Relaxed structures: amorphous Si60H22N18 at 2.321 g/cm³

A learned potential made each cell by melting and quenching, and DFT then relaxed it at 0 K.

A cell of the glass, at a fixed density (H26N22Si72), relaxed in r2SCAN+rVV10:
120
Lattice="11.9018 0 0 0 11.9018 0 0 0 11.9018" pbc="T T T"
N 9.414 1.507 0.206
Si 11.774 6.626 0.23
N 0.956 2.249 0.319
H 6.577 3.828 0.418
Si 4.556 4.649 0.371
Si 5.188 8.248 0.509
Si 0.628 0.575 0.734
Si 8.745 5.828 0.709
N 10.099 6.838 0.675
Si 9.686 8.553 0.881
H 0.024 9.651 0.933
H 3.219 1.187 1.04
Si 9.301 2.993 1.043
H 9.609 10.9 1.038
Si 0.402 3.71 1.132
N 6.041 4.294 1.149
N 2.577 9.891 1.141
Si 10.267 0.315 1.163
N 5.798 1.201 1.298
H 3.503 4.947 1.357
N 0.957 7.255 1.449
Si 7.357 8.779 1.526
Si 1.119 9.033 1.699
N 10.79 3.29 1.89
H 1.291 0.14 1.984
Si 4.253 1.247 2.08
N 8.012 2.854 2.186
H 8.017 0.256 2.372
Si 7.104 1.407 2.385
N 1.45 4.395 2.398
N 8.249 5.585 2.362
Si 7.104 4.313 2.473
H 10.126 0.646 2.597
H 1.677 1.9 2.661
Si 3.371 10.216 2.687
Si 1.283 6.157 2.814
Si 4.57 8.211 2.806
N 4.193 11.692 2.992
N 4.002 2.691 3.061
Si 8.134 7.142 3.125
Si 2.317 3.092 3.221
Si 10.193 8.3 3.302
Si 7.182 10.139 3.549
Si 10.9 2.848 3.555
H 11.834 1.739 3.846
H 9.547 2.094 3.818
N 6.232 1.438 3.909
N 6.292 4.275 3.989
Si 2.704 7.573 3.996
Si 1.524 9.673 3.952
Si 5.29 2.875 4.23
Si 5.485 11.774 4.191
Si 11.579 6.654 4.468
N 7.135 6.945 4.541
Si 6.095 8.362 4.518
Si 9.316 10.055 4.512
H 1.983 3.056 4.644
H 10.148 11.297 4.579
H 3.411 4.759 4.89
Si 10.902 4.478 5.143
Si 6.786 5.4 5.237
Si 9.076 2.555 5.415
H 4.806 2.854 5.627
Si 1.626 7.081 5.978
Si 1.813 11.132 5.96
Si 2.682 5.038 6.175
H 5.633 5.565 6.154
Si 4.21 11.35 6.204
Si 8.766 4.742 6.431
Si 0.773 3.799 6.544
Si 5.279 9.284 6.486
Si 9.217 9.041 6.586
Si 0.854 1.438 6.667
Si 10.456 1.38 6.866
Si 9.462 6.832 7.241
N 9.719 11.87 7.509
Si 7.251 9.715 7.653
H 7.365 1.083 8.038
Si 10.563 10.364 7.984
Si 9.772 3.256 8.135
Si 3.938 4.726 8.092
Si 4.342 8.046 8.131
Si 1.983 7.557 8.241
Si 0.992 10.715 8.241
Si 4.014 0.534 8.341
Si 8.161 11.772 8.311
H 6.311 2.793 8.483
Si 11.609 4.633 8.497
Si 11.377 6.952 8.47
Si 4.833 2.702 8.649
Si 1.716 0.962 8.779
Si 5.633 6.214 8.775
Si 7.982 6.257 8.993
H 4.504 9.05 9.238
N 8.916 2.747 9.582
Si 7.628 8.519 9.604
Si 2.7 5.903 9.697
Si 1.702 9.188 9.865
H 5.953 10.505 9.93
H 10.901 1.142 10.006
Si 9.378 10.02 10.046
N 8.67 11.68 10.021
Si 8.215 4.167 10.312
Si 1.012 4.513 10.34
Si 4.769 11.311 10.327
Si 9.467 1.289 10.403
H 6.758 3.938 10.489
Si 11.584 8.22 10.48
H 6.531 8.628 10.607
Si 1.854 2.426 10.699
H 6.952 1.601 10.896
Si 4.137 2.81 10.882
Si 4.698 6.452 10.913
N 10.343 9.249 11.284
Si 5.65 1.21 11.484
Si 3.437 9.703 11.518
H 1.147 11.693 11.487
N 8.958 4.294 11.877
N 0.224 4.95 11.855
H 7.649 6.499 11.869

A cell of the glass, at a fixed density (H27N21Si72), relaxed in r2SCAN+rVV10:
120
Lattice="11.8799 0 0 0 11.8799 0 0 0 11.8799" pbc="T T T"
Si 10.833 9.157 0.038
Si 3.945 10.311 0.202
Si 9.812 11.329 0.318
Si 0.566 2.099 0.501
Si 3.973 6.213 0.465
Si 10.098 6.926 0.509
Si 7.865 6.359 0.554
Si 1.807 10.948 0.619
Si 6.124 0.577 0.804
Si 4.267 3.914 0.865
Si 4.79 8.27 0.909
Si 11.107 3.836 1.101
Si 1.753 6.782 1.117
Si 0.893 8.958 1.244
N 4.917 11.285 1.265
Si 9.205 2.727 1.936
Si 11.657 5.898 2.008
Si 1.315 0.745 2.196
Si 9.587 0.475 2.445
H 1.516 3.776 2.43
N 4.152 3.821 2.6
N 4.637 8.673 2.619
Si 7.25 5.936 2.705
Si 5.071 10.359 2.723
Si 7.32 0.229 2.793
N 6.757 10.44 3.03
N 2.572 1.563 3.129
Si 2.66 3.295 3.226
H 9.02 9.12 3.233
Si 0.033 9.5 3.318
Si 8.857 4.419 3.455
Si 5.394 4.622 3.474
N 6.921 7.5 3.472
H 10.763 8.598 3.567
Si 11.525 11.783 3.645
Si 7.641 9.092 3.74
H 11.706 3.161 3.87
Si 5.249 7.622 3.859
N 3.966 10.943 3.918
Si 10.808 5.405 4.121
Si 3.72 0.768 4.157
N 4.581 6.052 4.206
Si 5.904 1.544 4.258
N 6.057 3.292 4.416
H 2.003 6.652 4.371
H 1.011 9.189 4.374
N 11.579 3.754 4.702
N 2.511 4.069 4.798
H 2.681 8.71 4.754
H 8.964 1.076 5.01
Si 3.023 5.747 4.955
Si 3.625 9.767 5.124
H 10.825 3.273 5.221
Si 7.565 3.741 5.192
N 5.138 8.746 5.286
H 3.15 0.926 5.513
H 11.854 7.946 5.503
H 7.153 6.884 5.749
Si 1.158 3.716 5.867
Si 10.944 6.862 5.923
Si 6.842 9.612 5.865
Si 11.686 11.832 6
Si 6.232 0.031 6.108
H 4.966 8.149 6.132
H 7.79 2.682 6.199
Si 9.674 1.084 6.333
Si 7.2 5.577 6.426
H 3.159 6.014 6.402
H 9.872 2.558 6.601
N 3.145 10.497 6.568
H 4.932 4.755 6.669
H 3.978 2.701 6.848
H 0.753 9.366 6.799
Si 1.014 1.691 7.062
N 5.745 5.064 7.189
Si 0.371 5.444 7.212
H 4.973 7.378 7.321
Si 4.301 11.586 7.372
Si 1.986 9.658 7.537
Si 9.547 7.624 7.649
Si 7.784 0.567 7.729
Si 3.297 1.809 7.851
Si 7.415 8.52 7.854
N 2.659 8.144 7.988
Si 8.6 5.553 8.239
H 10.859 10.928 8.23
Si 1.452 7.026 8.511
Si 4.343 7.968 8.526
Si 10.592 4.444 8.613
Si 6.023 4.338 8.701
N 1.538 10.58 8.929
Si 11.585 2.372 8.967
Si 7.452 10.511 9
Si 5.075 10.219 9.102
Si 6.942 2.173 9.163
Si 11.255 7.801 9.223
N 7.362 5.2 9.45
Si 11.744 10.616 9.368
H 8.333 2.694 9.459
N 4.525 4.538 9.532
H 0.865 2.996 9.702
N 2.216 6.157 9.764
Si 3.81 2.94 9.906
H 2.35 0.927 10.004
Si 3.922 6.115 9.983
N 11.159 9.243 10.201
Si 2.397 11.339 10.234
H 6.446 8.01 10.341
H 11.8 11.733 10.337
N 4.03 10.742 10.423
Si 10.972 5.853 10.484
Si 10.666 1.384 10.955
Si 7.477 4.491 11.06
Si 1.285 5.529 11.081
Si 5.76 2.558 11.279
Si 7.898 10.431 11.258
H 6.8 11.616 11.461
Si 9.375 3.267 11.565
Si 2.258 3.44 11.556
Si 6.866 8.347 11.744

A cell of the glass, at a fixed density (H26N22Si72), relaxed in r2SCAN+rVV10:
120
Lattice="11.9018 0 0 0 11.9018 0 0 0 11.9018" pbc="T T T"
Si 0.173 1.926 0.148
N 7.986 3.892 0.105
H 4.592 1.131 0.153
Si 7.739 11.855 0.212
Si 6.306 3.598 0.296
Si 0.213 4.322 0.452
Si 10.33 5.892 0.628
Si 10.016 0.629 0.653
Si 2.044 9.452 0.696
N 5.392 5.031 0.85
Si 7.875 9.389 0.886
Si 4.327 9.866 0.968
Si 10.847 10.444 1.114
H 6.101 2.561 1.307
Si 8.733 4.562 1.51
Si 1.827 0.943 1.72
Si 1.4 7.432 1.673
Si 3.94 11.85 2.082
Si 6.044 8.901 2.173
Si 11.047 7.212 2.326
Si 0.914 10.765 2.251
H 10.208 0.837 2.359
H 5.08 0.86 2.364
N 9.729 3.455 2.418
H 2.849 4.031 2.373
Si 5.836 5.643 2.438
Si 9.603 8.984 2.353
Si 11.469 3.725 2.602
N 7.527 5.218 2.598
H 11.889 2.325 2.777
N 5.537 7.325 2.775
H 7.972 1.533 2.888
H 1.905 1.887 2.863
Si 9.361 1.937 3.101
H 6.234 2.376 3.139
H 7.094 11.635 3.135
Si 3.24 4.618 3.692
N 5.021 4.653 3.685
Si 2.442 6.814 3.692
Si 4.342 8.015 3.943
Si 6.809 10.389 3.901
Si 3.576 10.43 4.043
N 11.748 4.546 4.092
H 0.423 1.31 4.189
Si 5.964 3.292 4.243
Si 10.567 5.873 4.242
Si 8.156 5.285 4.256
Si 8.715 9.206 4.489
Si 1.29 10.182 4.53
N 9.862 1.849 4.738
N 7.571 3.725 4.903
N 2.461 3.657 4.957
H 2.732 1.032 5.269
Si 11.448 1.402 5.368
N 5.048 2.383 5.402
Si 0.801 4.072 5.449
Si 7.548 7.295 5.377
Si 1.484 8.034 5.433
Si 5.27 10.609 5.637
Si 3.306 2.319 5.721
Si 8.598 2.563 5.723
H 3.623 5.878 5.727
Si 5.502 8.288 5.983
Si 11.587 6.803 6.114
N 7.667 1.196 6.202
N 0.118 2.729 6.313
Si 9.85 10.093 6.319
Si 0.004 11.172 6.255
Si 6.017 1.515 6.574
N 0.59 5.358 6.622
H 9.25 3.234 6.856
N 5.411 11.834 6.875
Si 3.722 5.52 7.167
Si 8.527 11.893 7.194
N 3.29 2.432 7.43
H 8.908 5.311 7.379
Si 8.379 6.708 7.463
Si 10.233 8.083 7.518
H 2.663 11.442 7.716
H 9.607 0.807 7.824
Si 2.318 8.362 7.828
N 6.035 2.604 7.935
Si 4.571 3.549 7.923
Si 11.567 3.083 7.964
Si 4.586 7.477 7.966
Si 1.54 5.196 8.09
Si 1.53 10.549 8.106
H 10.545 4.13 8.153
Si 5.78 11.259 8.484
N 7.571 11.306 8.516
H 1.343 1.071 8.633
H 11.1 1.829 8.577
N 1.131 3.625 8.731
Si 2.198 2.259 8.756
Si 4.076 9.734 9.052
H 7.985 3.887 9.324
Si 6.41 1.991 9.525
Si 7.495 6.889 9.617
Si 1.325 6.954 9.609
N 5.421 0.568 9.664
Si 11.036 7.768 9.665
H 7.833 1.712 9.751
Si 8.506 10.925 10.026
N 3.116 2.208 10.222
Si 4.157 3.634 10.201
Si 5.234 6.995 10.207
H 9.872 2.84 10.448
Si 9.55 6.173 10.435
Si 8.893 3.959 10.494
Si 1.082 10.432 10.469
H 0.305 1.642 10.605
Si 7.547 8.97 10.573
Si 4.08 0.838 10.708
N 5.75 3.104 10.665
Si 10.712 9.887 10.66
H 3.274 11.51 10.693
Si 5.273 9.225 10.907
H 1.18 11.826 10.96
Si 4.136 5.463 11.593
Si 1.861 5.951 11.83

A cell of the glass, at a fixed density (H27N21Si72), relaxed in r2SCAN+rVV10:
120
Lattice="11.8799 0 0 0 11.8799 0 0 0 11.8799" pbc="T T T"
H 8.905 0.155 0.125
Si 11.013 5.201 0.071
Si 2.821 3.804 0.219
Si 0.167 10.796 0.309
N 3.327 7.647 0.5
Si 1.669 8.248 0.503
H 9.242 9.167 0.457
N 6.692 10.001 0.597
Si 6.618 8.348 1.075
Si 2.126 1.758 1.328
H 4.984 5.806 1.287
H 7.923 7.725 1.375
Si 4.455 1.42 1.608
Si 8.038 4.495 1.559
H 7.366 0.442 1.658
Si 4.269 6.99 1.812
Si 9.418 2.589 1.914
Si 9.911 6.133 1.889
Si 6.57 11.111 1.906
Si 11.283 3.911 2.06
N 4.947 11.679 2.1
H 0.689 6.355 2.234
Si 0.092 7.758 2.204
H 2.765 10.132 2.255
Si 2.73 4.719 2.373
N 5.477 8.108 2.39
H 11.524 0.978 2.499
H 9.255 8.742 2.599
Si 11.372 11.368 2.556
H 4.16 4.008 2.703
N 3.189 6.283 2.951
N 9.632 11.251 2.956
Si 1.286 3.071 3.09
Si 3.719 10.924 3.063
Si 5.129 2.878 3.263
N 7.081 10.125 3.251
Si 6.708 4.576 3.385
Si 8.791 9.834 3.467
Si 9.132 0.972 3.57
H 6.004 5.856 3.629
H 2.954 0.122 3.736
Si 5.843 9.05 3.828
Si 10.55 5.24 3.947
H 7.714 0.833 4.036
H 8.367 6.884 4.238
N 4.432 9.914 4.29
H 8.612 2.729 4.422
Si 0.52 8.375 4.463
Si 2.842 6.648 4.599
Si 8.546 4.194 4.688
Si 0.221 10.723 4.71
H 1.788 5.659 4.918
N 2.241 8.228 4.884
N 9.033 9.208 5.089
H 4.755 5.579 5.233
N 6.394 8.217 5.223
Si 0.508 2.667 5.287
H 3.467 4.037 5.343
Si 4.183 2.722 5.352
Si 8.074 7.77 5.395
Si 10.425 1.207 5.5
N 4.256 6.418 5.517
Si 3.319 9.451 5.545
N 10.795 11.363 5.704
H 9.9 6.703 5.977
Si 11.394 6.851 5.997
Si 2.368 1.564 6.247
Si 1.959 11.174 6.155
Si 5.252 7.552 6.321
Si 9.762 10.14 6.369
Si 0.303 4.671 6.634
Si 7.918 4.062 6.889
N 4.132 8.725 6.916
Si 5.804 2.979 7.007
H 8.657 10.924 6.985
H 5.569 11.657 7.276
Si 9.372 2.243 7.374
Si 7.822 6.434 7.403
N 6.107 6.776 7.572
Si 11.228 8.637 7.618
H 2.083 7.393 7.821
H 11.321 0.854 7.89
Si 2.239 4.826 7.985
Si 1.023 10.223 8.086
Si 5.874 0.936 8.172
Si 10.985 3.6 8.344
Si 4.36 4.208 8.329
Si 3.166 8.295 8.315
Si 2.548 2.431 8.406
H 8.615 9.773 8.754
Si 8.093 1.015 8.913
Si 5.271 6.22 8.984
Si 11.366 11.72 8.981
N 2.374 9.638 9.056
Si 8.797 6.605 9.546
N 4.086 7.397 9.482
Si 9.246 10.888 9.518
Si 4.142 1.365 9.752
Si 0.725 2.801 9.789
Si 10.698 7.951 9.803
H 6.708 9.998 9.822
Si 9.779 4.568 10.034
Si 1.73 4.885 10.287
Si 8.324 2.788 10.414
N 3.056 0.192 10.473
Si 2.832 10.387 10.562
Si 6.778 6.241 10.693
Si 0.519 6.758 10.941
N 4.367 9.725 10.917
H 5.851 0.038 11.026
Si 11.747 0.956 11.027
Si 5.926 10.438 10.998
Si 4.394 8.022 11.062
H 2.496 0.676 11.189
Si 10.157 9.688 11.3
Si 6.772 4.057 11.543
Si 4.84 2.746 11.571
N 5.969 7.524 11.58
Si 9.595 1.462 11.822
N 1.652 9.926 11.783

A cell of the glass, at a fixed density (H26N22Si72), relaxed in r2SCAN+rVV10:
120
Lattice="11.9018 0 0 0 11.9018 0 0 0 11.9018" pbc="T T T"
Si 5.302 11.622 0.146
Si 5.853 3.757 0.195
Si 3.707 1.464 0.314
Si 7.609 7.705 0.32
N 4.244 3.137 0.379
Si 10.185 6.279 0.37
N 7.005 2.526 0.452
H 10.667 4.879 0.453
N 3.627 5.837 0.55
H 8.65 10.833 0.793
N 8.506 6.267 0.857
Si 5.124 6.455 1.021
H 1.857 4.003 1.201
H 9.336 1.991 1.293
Si 3.309 4.284 1.3
N 11.125 7.305 1.335
Si 0.777 9.828 1.257
N 6.054 5.012 1.381
Si 0.994 7.509 1.4
H 10.599 0.671 1.468
Si 11.792 1.525 1.718
N 7.406 8.712 1.724
Si 8.002 2.293 1.82
Si 8.684 9.892 1.936
Si 7.61 5.332 2.078
Si 10.712 8.813 2.133
Si 3.982 9.018 2.233
N 5.021 7.553 2.337
Si 5.194 11.076 2.375
Si 3.347 0.65 2.464
Si 1.249 11.616 2.577
N 8.15 3.807 2.712
Si 6.564 7.909 3.006
Si 6.937 0.64 3.173
H 0.223 5.382 3.352
N 7.314 6.383 3.436
Si 1.109 6.585 3.549
Si 3.74 4.006 3.576
Si 8.74 11.206 3.893
Si 0.02 2.063 4.032
Si 2.392 2.114 4.086
Si 5.535 2.318 4.133
H 6.529 8.714 4.207
Si 11.554 8.3 4.281
Si 8.409 3.564 4.386
Si 3.09 9.473 4.377
Si 0.867 10.278 4.548
H 9.224 2.368 4.646
Si 10.688 0.127 4.894
Si 2.872 5.831 4.907
H 8.506 10.153 4.924
H 6.599 10.115 5.049
N 8.969 4.979 5.114
Si 7.775 6.218 5.085
N 6.843 3.129 5.28
Si 3.985 1.332 5.531
H 8.275 7.528 5.55
H 4.582 4.213 5.703
H 7.138 2.335 5.868
Si 3.691 7.847 5.915
Si 3.952 10.987 5.865
Si 11.846 3.433 5.952
Si 10.206 5.076 6.339
Si 5.894 9.876 6.317
Si 5.859 4.211 6.412
N 6.652 5.728 6.354
Si 10.754 7.6 6.352
N 5.352 8.197 6.45
Si 1.548 4.975 6.692
Si 0.479 10.995 6.697
Si 9.336 11.772 6.937
H 4.188 5.707 7.021
Si 0.464 1.459 7.365
Si 6.279 7.089 7.39
Si 10.491 9.725 7.449
Si 2.529 10.463 7.609
Si 4.433 1.873 7.676
Si 0.6 6.936 7.697
H 7.511 7.792 7.74
N 5.507 3.311 7.835
Si 7.303 10.98 7.809
Si 2.556 8.084 8.078
Si 3.886 6.07 8.444
Si 9.925 4.53 8.586
H 9.041 7.52 8.647
Si 10.573 0.794 8.724
Si 2.365 1.926 8.702
H 7.847 3.435 8.71
Si 2.42 4.264 8.8
N 5.513 6.537 8.842
H 2.844 11.282 8.816
Si 5.655 0.309 8.863
H 7.85 10.089 8.873
H 8.741 5.255 9.077
N 10.462 9.454 9.196
Si 6.497 3.241 9.255
Si 11.446 5.954 9.549
N 6.328 1.639 9.847
H 7.781 6.37 9.932
Si 9.593 8.128 9.87
Si 10.205 2.667 10.005
H 6.023 9.352 9.991
Si 11.051 10.832 10.084
Si 4.883 10.277 10.222
Si 6.379 6.109 10.251
Si 2.891 8.864 10.388
N 6.137 4.402 10.507
Si 1.159 4.808 10.658
N 10.445 6.869 10.652
Si 1.908 1.041 10.816
H 9.001 2.762 10.872
H 8.112 9.574 10.982
Si 1.291 10.575 10.977
N 8.479 8.631 11.078
H 8.35 0.559 11.258
Si 6.971 1.11 11.348
H 10.203 11.027 11.295
Si 0.257 2.643 11.432
Si 2.335 6.669 11.62
N 6.068 7.124 11.634

A cell of the glass, at a fixed density (H26N22Si72), relaxed in r2SCAN+rVV10:
120
Lattice="11.9018 0 0 0 11.9018 0 0 0 11.9018" pbc="T T T"
N 8.874 7.089 0.009
Si 11.724 4.736 0.098
Si 9.78 3.439 0.563
H 4.939 9.49 0.603
Si 7.726 0.365 0.7
Si 0.352 6.97 0.854
Si 7.57 4.147 0.98
N 2.092 7.175 1.037
H 6.582 7.729 0.97
Si 4.32 1.73 1.237
N 9.98 9.4 1.247
Si 11.271 10.585 1.32
Si 7.809 7.038 1.406
Si 6.547 2.212 1.581
H 4.534 6.895 1.612
Si 3.472 3.854 1.651
H 0.682 9.956 1.675
Si 1.14 3.922 1.819
Si 4.965 9.812 2.036
Si 0.657 1.695 2.085
N 7.292 5.506 2.069
N 11.379 7.273 2.34
Si 3.308 7.353 2.307
Si 10.328 2.176 2.443
H 10.962 11.471 2.459
Si 10.097 8.414 2.636
H 9.367 1.059 2.664
N 6.562 9.601 2.685
Si 7.361 11.175 2.727
Si 4.985 0.102 2.785
N 8.533 7.744 2.837
N 3.7 8.95 2.863
Si 6.797 5.617 3.745
N 3.112 6.34 3.713
Si 5.9 2.585 3.842
Si 3.767 4.705 3.758
H 9.396 4.74 3.792
Si 7.274 8.493 3.77
Si 11.807 6.73 3.933
Si 0.453 4.547 3.954
N 10.466 9.427 3.999
Si 1.747 1.413 4.103
Si 10.252 3.612 4.214
N 5.545 4.427 4.223
N 6.21 7.206 4.231
Si 9.109 10.546 4.401
Si 3.79 9.583 4.494
Si 4.016 1.268 4.553
N 0.987 7.951 4.647
H 7.892 5.273 4.651
H 10.526 6.873 4.662
H 5.111 10.197 4.71
H 2.722 10.544 4.794
H 0.759 10.604 4.936
Si 2.167 3.543 5.023
Si 11.848 9.282 5.041
Si 2.482 7.173 5.12
N 7.877 9.471 5.092
N 3.761 8.249 5.579
Si 7.061 1.941 5.737
Si 5.284 7.406 5.718
Si 10.177 0.197 5.835
Si 0.637 0.305 5.829
Si 9.356 2.391 5.982
Si 5.787 3.926 6.175
H 4.854 6.071 6.2
H 2.273 6.209 6.191
H 11.442 9.271 6.463
H 9.443 7.301 6.564
H 11.6 6.247 6.747
Si 7.234 9.514 6.681
N 6.402 8.006 6.892
Si 3.732 1.238 6.976
Si 5.913 0.481 7.204
N 5.971 10.631 7.171
Si 1.93 3.936 7.252
H 1.354 5.258 7.537
Si 10.423 6.726 7.519
Si 7.38 4.879 7.553
N 8.519 9.774 7.806
Si 1.72 0.209 7.897
Si 9.63 11.138 7.901
Si 4.074 3.406 7.957
Si 10.193 2.86 8.112
Si 6.534 6.906 8.232
Si 0.582 2.364 8.29
H 2.774 7.239 8.321
H 10.888 7.821 8.406
H 4.674 8.81 8.644
Si 9.42 5 8.73
Si 5.365 10.109 8.746
H 5.19 6.741 8.869
Si 6.216 3.545 9.073
Si 9.002 1.166 9.15
Si 6.731 1.317 9.205
H 0.836 6.038 9.303
N 7.687 7.555 9.352
Si 8.128 9.211 9.413
Si 1.848 7.103 9.471
Si 10.939 10.285 9.606
N 6.726 10.067 9.9
Si 3.187 3.442 10.172
Si 0.701 8.875 10.337
N 9.548 9.388 10.332
Si 4.131 11.296 10.311
Si 0.897 3.254 10.526
Si 8.202 6.316 10.451
Si 6.362 11.53 10.829
Si 6.459 4.825 10.977
Si 3.334 1.336 11.11
H 1.652 9.751 11.069
H 3.496 10.196 11.076
H 4.039 8.032 11.311
Si 11.321 11.808 11.29
Si 9.507 1.334 11.402
Si 3.065 6.916 11.447
N 11.625 8.006 11.521
Si 4.212 4.929 11.62
Si 9.963 8.458 11.7
Si 1.135 1.279 11.752
